Relaxed surfaces of InSe4Mg2Cd2As (R3m)

Miller indices refer to the conventional cell with roughly a = 4.3 Å, c = 52.4 Å. A slab's termination, or an adsorbate's site, needn't be the most stable one. Unless it was free, the lattice is the bulk crystal's, which may come from another functional.

A (11-20) slab (5 As, 10 Cd, 5 In, 10 Mg and 20 Se atoms), relaxed in r2SCAN:
50
Lattice="7.4173 0 0 2.4724 17.501 0 0 0 22.9447" pbc="T T F"
As 5.075 16.78 6.852
Se 7.442 2.601 6.98
Se 7.406 13.049 6.98
Se 4.951 6.246 7.146
Se 2.443 9.62 7.194
Cd 5.223 3.752 7.642
Cd 5.191 14.28 7.601
In 0.311 0.071 7.661
Mg 2.7 7.211 7.708
Mg 7.642 10.674 7.692
Cd 1.106 3.479 9.231
Cd 8.548 13.884 9.205
In 6.04 17.402 9.219
Se 3.61 2.598 9.334
Mg 6.095 7.017 9.302
Mg 3.63 10.437 9.303
Se 3.644 12.999 9.309
As 8.527 16.546 9.326
Se 1.121 6.13 9.378
Se 6.089 9.583 9.38
Se 7.337 2.581 11.472
Cd 4.851 3.553 11.472
Se 4.864 6.205 11.472
Mg 2.379 6.997 11.472
Se 2.408 9.579 11.472
Mg 7.352 10.427 11.472
Se 7.374 12.991 11.472
Cd 4.87 13.956 11.472
As 4.896 16.619 11.472
In 9.796 17.363 11.472
Se 3.61 2.598 13.611
Se 1.121 6.13 13.567
Mg 6.095 7.017 13.643
Se 6.089 9.583 13.565
Mg 3.63 10.437 13.641
Se 3.644 12.999 13.636
As 8.527 16.546 13.619
Cd 1.106 3.479 13.713
Cd 8.548 13.884 13.74
In 6.04 17.402 13.726
Mg 2.7 7.211 15.237
In 0.311 0.071 15.283
Cd 5.223 3.752 15.303
Mg 7.642 10.674 15.253
Cd 5.191 14.28 15.343
Se 4.951 6.246 15.799
Se 2.443 9.62 15.751
Se 7.442 2.601 15.965
Se 7.406 13.049 15.965
As 5.075 16.78 16.093

A (0 1 -1 20) slab (5 As, 10 Cd, 5 In, 10 Mg and 20 Se atoms), relaxed in r2SCAN with the first 10 atoms held:
50
Lattice="4.2824 0 0 0 30.2915 0 0 0 23.1477" pbc="T T F"
Se 0 1.465 11.475
In 2.141 9.082 11.538
Mg 2.141 27.253 11.532
Cd 2.141 3.038 11.559
As 0 7.596 11.579
Se 0 13.668 11.598
Mg 2.141 21.258 11.622
Se 0 25.765 11.57
Cd 2.141 15.226 11.66
Se 0 19.779 11.672
Se 0 7.454 6.999
As 0 13.625 7.081
Se 0 19.674 7.059
Se 0 1.351 7.254
Se 0 25.62 7.272
Cd 2.141 8.704 7.687
Mg 2.141 2.54 7.786
In 2.141 14.848 7.825
Cd 2.141 20.958 7.757
Mg 2.141 26.842 7.765
Se 2.141 4.543 9.33
Cd 0 6.12 9.308
In 0 12.142 9.314
As 2.141 10.668 9.429
Cd 0 18.448 9.367
Mg 0 24.297 9.435
Se 2.141 28.739 9.425
Mg 0 30.234 9.376
Se 2.141 16.825 9.513
Se 2.141 22.802 9.564
Se 2.141 28.782 13.577
As 2.141 4.532 13.732
In 0 6.001 13.723
Se 2.141 10.677 13.745
Se 2.141 22.793 13.669
Mg 0 24.289 13.729
Se 2.141 16.827 13.776
Mg 0 18.301 13.826
Cd 0 0.13 13.854
Cd 0 12.232 13.909
Cd 2.141 26.847 15.286
Cd 2.141 8.649 15.391
Mg 2.141 14.92 15.442
Mg 2.141 20.953 15.397
In 2.141 2.573 15.485
Se 0 19.743 15.91
Se 0 25.543 15.939
Se 0 7.394 16.038
Se 0 13.763 16.031
As 0 1.323 16.208

A (11-23) slab (5 As, 10 Cd, 5 In, 10 Mg and 20 Se atoms), relaxed in r2SCAN with the first 18 atoms held:
50
Lattice="7.4173 0 0 -1.2362 17.6315 0 0 0 24.679" pbc="T T F"
Se 3.709 12.657 10.572
Cd 1.236 13.628 10.691
As 1.236 16.257 11.013
In 6.181 17.077 11.113
Se 0 2.123 11.441
Cd 4.945 3.067 11.556
Se 4.945 5.688 11.877
Mg 2.472 6.496 11.976
Se 2.472 9.038 12.287
Mg 0 9.861 12.387
Se 0 12.397 12.698
Cd 4.945 13.368 12.816
As 4.945 15.997 13.138
In 2.472 16.817 13.238
Se 3.709 1.863 13.566
Cd 1.236 2.807 13.681
Se 1.236 5.428 14.002
Mg 6.181 6.236 14.101
Se 0.095 2.476 6.931
Cd 5.507 3.761 7.641
Se 4.971 6.269 7.622
Se 2.491 9.545 8.054
Mg 2.701 7.071 8.281
Se 0.111 13.028 8.373
Mg 0.306 10.567 8.69
As 5.26 16.731 8.653
Cd 1.128 3.133 9.132
Cd 5.294 14.165 9.08
Se 3.733 2.402 9.283
In 2.967 17.46 9.469
Mg 6.197 6.723 9.794
Se 1.195 5.784 9.857
Se 6.162 9.275 10.23
Mg 3.703 10.11 10.21
Se 6.163 8.81 14.393
Mg 3.699 9.636 14.526
Se 3.72 12.202 14.892
Cd 1.165 12.993 14.989
As 1.019 15.688 15.154
Cd 5.332 2.873 15.355
In 5.987 16.79 15.435
Mg 2.811 6.287 15.774
Se 0.154 1.707 15.897
Se 5.059 5.265 16.197
Mg 0.315 9.657 16.187
Se 2.552 8.62 16.577
Cd 5.361 13.205 16.684
In 2.907 15.744 16.781
Se 0.137 11.954 17.197
As 5.176 15.635 17.747

A (0 1 -1 11) slab (4 As, 8 Cd, 4 In, 8 Mg and 16 Se atoms), relaxed in r2SCAN with the first 14 atoms held:
40
Lattice="4.2824 0 0 2.1412 22.1631 0 0 0 25.977" pbc="T T F"
Se 2.141 11.932 11.229
In 2.141 3.932 11.274
As 4.282 2.521 11.744
Mg 2.141 16.769 11.856
Se 4.282 15.355 12.323
Cd 4.282 7.572 12.537
Se 2.141 6.062 12.93
Cd 4.282 20.317 13.047
Se 2.141 18.786 13.423
Mg 2.141 11.058 13.68
In 4.282 1.656 14.203
Se 4.282 9.657 14.157
As 2.141 0.246 14.673
Mg 4.282 14.493 14.784
Se 4.282 0.905 7.34
Cd 2.141 2.333 7.65
In 4.282 6.068 8.029
Se 4.282 13.917 8.245
Mg 2.141 15.157 8.418
As 2.141 4.711 8.724
Se 2.141 17.555 9.298
Mg 4.282 18.9 9.569
Se 4.282 8.226 9.844
Cd 4.282 0.549 9.968
Cd 2.141 9.648 10.098
Se 4.282 21.166 10.477
Mg 4.282 13.313 10.751
Se 2.141 13.113 15.115
Cd 2.141 5.465 15.621
Se 4.282 3.833 15.766
Cd 2.141 17.744 16.044
Se 4.282 16.332 16.485
Mg 4.282 8.773 16.757
Se 2.141 7.454 17.18
In 4.282 21.499 17.23
Mg 2.141 11.856 17.349
As 2.141 20.061 17.386
Cd 4.282 2.393 17.938
Se 4.282 10.916 18.164
Se 2.141 1.374 18.947
